Relaxed crystal structures

Sr2SiTe2Se2 (P21/m), relaxed in r2SCAN+rVV10:
{"group": "P2_1/m", "cell": {"a": 7.269, "b": 7.02, "c": 8.689, "beta": 107.37}, "sites": [["Sr", "2e", 0.2194, 0.25, 0.0527], ["Sr", "2e", 0.2267, 0.25, 0.5581], ["Si", "2e", 0.7797, 0.25, 0.6942], ["Te", "2e", 0.6016, 0.25, 0.9002], ["Te", "2e", 0.6013, 0.25, 0.4008], ["Se", "4f", 0.0119, 0.4998, 0.2525]]}

Ba2GeTe2S2 (P21/m), relaxed in r2SCAN+rVV10:
{"group": "P2_1/m", "cell": {"a": 7.319, "b": 7.034, "c": 9.111, "beta": 108.2}, "sites": [["Ba", "2e", 0.2117, 0.25, 0.0529], ["Ba", "2e", 0.2097, 0.25, 0.5521], ["Ge", "2e", 0.7841, 0.25, 0.1963], ["Te", "2e", 0.6121, 0.25, 0.4032], ["Te", "2e", 0.6139, 0.25, 0.9036], ["S", "4f", 0.0144, 0.504, 0.7519]]}

Ba2SiTe2Se2 (P21/m), relaxed in r2SCAN+rVV10:
{"group": "P2_1/m", "cell": {"a": 7.319, "b": 7.169, "c": 9.362, "beta": 108.69}, "sites": [["Ba", "2e", 0.2441, 0.25, 0.0628], ["Ba", "2e", 0.2112, 0.25, 0.5485], ["Si", "2e", 0.7959, 0.25, 0.7056], ["Te", "2e", 0.602, 0.25, 0.8836], ["Te", "2e", 0.6282, 0.25, 0.426], ["Se", "4f", 0.0038, 0.4998, 0.2394]]}

Sr2SiTe2S2 (P21/m), relaxed in r2SCAN+rVV10:
{"group": "P2_1/m", "cell": {"a": 7.124, "b": 6.792, "c": 8.57, "beta": 107.43}, "sites": [["Sr", "2e", 0.2041, 0.25, 0.0499], ["Sr", "2e", 0.2168, 0.25, 0.555], ["Si", "2e", 0.7834, 0.25, 0.6946], ["Te", "2e", 0.6054, 0.25, 0.9051], ["Te", "2e", 0.6044, 0.25, 0.397], ["S", "4f", 0.0198, 0.5058, 0.2555]]}

Sr2GeTe2Se2 (P21/m), relaxed in r2SCAN+rVV10:
{"group": "P2_1/m", "cell": {"a": 7.343, "b": 7.069, "c": 8.658, "beta": 107.02}, "sites": [["Sr", "2e", 0.206, 0.25, 0.0477], ["Sr", "2e", 0.2301, 0.25, 0.5613], ["Ge", "2e", 0.7706, 0.25, 0.6893], ["Te", "2e", 0.6021, 0.25, 0.9105], ["Te", "2e", 0.5909, 0.25, 0.3872], ["Se", "4f", 0.0098, 0.4965, 0.2565]]}

Sr2GeTe2S2 (P21/m), relaxed in r2SCAN+rVV10:
{"group": "P2_1/m", "cell": {"a": 7.213, "b": 6.843, "c": 8.516, "beta": 106.96}, "sites": [["Sr", "2e", 0.19, 0.25, 0.0452], ["Sr", "2e", 0.2188, 0.25, 0.5582], ["Ge", "2e", 0.7713, 0.25, 0.6886], ["Te", "2e", 0.6074, 0.25, 0.9173], ["Te", "2e", 0.5931, 0.25, 0.3821], ["S", "4f", 0.0177, 0.5025, 0.2599]]}
